Relaxed structures: Nb5SiAs2

One point defect at a time was put into Nb5SiAs2: As-on-Si antisite; H interstitial. The perfect cell has 32 atoms. Its lattice was held, and the atoms relaxed.

Nb5SiAs2 (C2/c), relaxed in r2SCAN:
{"group": "C2/c", "cell": {"a": 11.308, "b": 10.08, "c": 5.124, "beta": 116.94}, "sites": [["As", "8f", 0.1658, 0.3342, 0.1658], ["Nb", "4e", 0, 0.5, 0.25], ["Nb", "8f", 0.0753, 0.2174, 0.5755], ["Nb", "8f", 0.2174, 0.0754, 0.2174], ["Si", "4e", 0, 0, 0.25]]}

Nb5SiAs2 (started in C2/c), relaxed in PBEsol (doubtful: it relaxed to a cell whose proportions differ from the given one's by over 8%):
{"group": "I4/mcm", "cell": {"a": 9.998, "c": 5.101}, "sites": [["As", "8h", 0.166, 0.334, 0], ["Nb", "4b", 0, 0.5, 0.25], ["Nb", "16k", 0.0754, 0.2185, 0.5], ["Si", "4a", 0, 0, 0.25]]}

A neutral As-on-Si antisite in Nb5SiAs2 (C2/c), 32-atom cell, relaxed in r2SCAN:
32
Lattice="5.0401 5.0401 -2.5618 -5.0401 5.0401 2.5618 0 0 10.2471" pbc="T T T"
As 1.67 3.369 0.008
Nb 2.834 5.798 -0.019
Nb 0.768 7.878 -0.007
Nb -0.002 5.04 1.283
Nb 0.77 2.213 2.547
Nb -0.759 7.873 2.543
As -1.671 3.37 2.57
Nb 2.829 4.272 2.579
Nb -2.838 5.809 2.554
As 1.67 6.708 2.562
As 0 0.002 3.843
Si -5.036 5.04 3.775
Nb 0 5.044 3.843
Si 5.036 5.04 3.911
Nb -0.77 2.213 5.138
As 1.671 3.37 5.116
Nb -2.829 4.272 5.107
Nb 2.838 5.809 5.131
As -1.67 6.708 5.123
Nb 0.759 7.873 5.142
Nb 0.002 5.04 6.402
Nb 0.758 2.197 7.689
As -1.67 3.369 7.677
Nb 2.843 4.28 7.68
Nb -2.834 5.798 7.704
As 1.672 6.713 7.686
Nb -0.768 7.878 7.692
Nb 0 5.036 8.966
Si 0 10.079 8.966
Nb -0.758 2.197 10.243
As -1.672 6.713 10.246
Nb -2.843 4.28 10.252

A neutral As-on-Si antisite in Nb5SiAs2 (C2/c), 32-atom cell, relaxed in PBEsol (doubtful: it relaxed to a cell whose proportions differ from the given one's by over 8%):
32
Lattice="4.9988 4.9988 -2.5503 -4.9988 4.9988 2.5503 0 0 10.2011" pbc="T T T"
As 1.658 3.338 0.004
Nb 2.802 5.751 -0.014
Nb 0.76 7.804 -0.005
Nb 0 4.999 1.277
Nb 0.76 2.201 2.539
Nb -2.805 5.761 2.545
Nb -0.754 7.801 2.536
As -1.661 3.34 2.554
Nb 2.799 4.239 2.564
As 1.659 6.657 2.551
As 0 0.001 3.825
Si -4.996 4.999 3.764
Nb 0 5 3.825
Si 4.996 4.999 3.887
Nb -0.76 2.201 5.112
As 1.661 3.34 5.097
Nb -2.799 4.239 5.087
Nb 2.805 5.761 5.106
As -1.659 6.657 5.099
Nb 0.754 7.801 5.115
Nb 0 4.999 6.374
As -1.658 3.338 7.647
Nb 2.808 4.244 7.646
Nb 0.754 2.19 7.654
Nb -2.802 5.751 7.665
As 1.66 6.66 7.65
Nb -0.76 7.804 7.656
Si 0 -0.001 8.926
Nb 0 4.997 8.926
Nb -0.754 2.19 10.198
Nb -2.808 4.244 10.206
As -1.66 6.66 10.202

A neutral H interstitial in Nb5SiAs2 (C2/c), 32-atom cell, relaxed in r2SCAN:
33
Lattice="5.0401 5.0401 -2.5618 -5.0401 5.0401 2.5618 0 0 10.2471" pbc="T T T"
As 1.661 3.367 -0.106
Nb 2.846 5.787 0.015
Nb 0.749 7.886 0.003
Nb -0.007 5.048 1.265
Si -0.009 10.064 1.28
Nb 0.74 2.133 2.557
As -1.696 3.365 2.558
H 1.017 4.023 2.563
Nb 2.908 4.302 2.564
Nb -2.852 5.806 2.568
As 1.673 6.733 2.567
Nb -0.777 7.882 2.57
Nb -0.013 5.048 3.859
Nb -0.744 2.19 5.11
Nb -2.844 4.282 5.117
Nb 2.856 5.803 5.11
As -1.683 6.727 5.125
Nb 0.767 7.886 5.121
As 1.672 3.379 5.231
Si -5.027 5.028 6.402
Si 5.038 5.041 6.407
Nb -0.021 5.061 6.411
Nb 0.759 2.195 7.687
As -1.67 3.372 7.688
Nb 2.843 4.28 7.686
Nb -2.842 5.813 7.679
As 1.67 6.714 7.681
Nb -0.762 7.892 7.677
Si -5.02 5.045 8.967
Nb -0.015 5.06 8.958
As -1.676 6.712 10.244
Nb -0.765 2.187 10.26
Nb -2.848 4.282 10.253

A neutral H interstitial in Nb5SiAs2 (C2/c), 32-atom cell, relaxed in PBEsol (doubtful: it relaxed to a cell whose proportions differ from the given one's by over 8%):
33
Lattice="4.9988 4.9988 -2.5503 -4.9988 4.9988 2.5503 0 0 10.2011" pbc="T T T"
As 1.651 3.339 -0.098
Nb 2.813 5.742 0.012
Nb 0.745 7.81 0.002
Nb -0.011 5.01 1.257
Si -0.008 9.981 1.274
Nb 0.737 2.126 2.546
As -1.681 3.336 2.548
H 0.999 4 2.551
Nb 2.874 4.263 2.552
Nb -2.818 5.759 2.556
As 1.662 6.676 2.554
Nb -0.77 7.806 2.558
Nb -0.014 5.01 3.844
Nb -0.741 2.182 5.089
Nb -2.81 4.244 5.094
Nb 2.821 5.754 5.089
As -1.671 6.673 5.105
Nb 0.761 7.811 5.099
As 1.66 3.347 5.198
Si -4.985 4.986 6.373
Nb -0.017 5.017 6.383
Nb -2.806 5.765 7.645
As 1.66 6.663 7.647
Nb -0.757 7.816 7.644
Nb 0.752 2.187 7.653
As -1.66 3.34 7.652
Nb 2.809 4.246 7.652
Si -0.002 0.001 8.929
Si -4.979 5.003 8.928
Nb -0.014 5.016 8.917
Nb -0.758 2.181 10.212
Nb -2.813 4.247 10.208
As -1.666 6.662 10.196
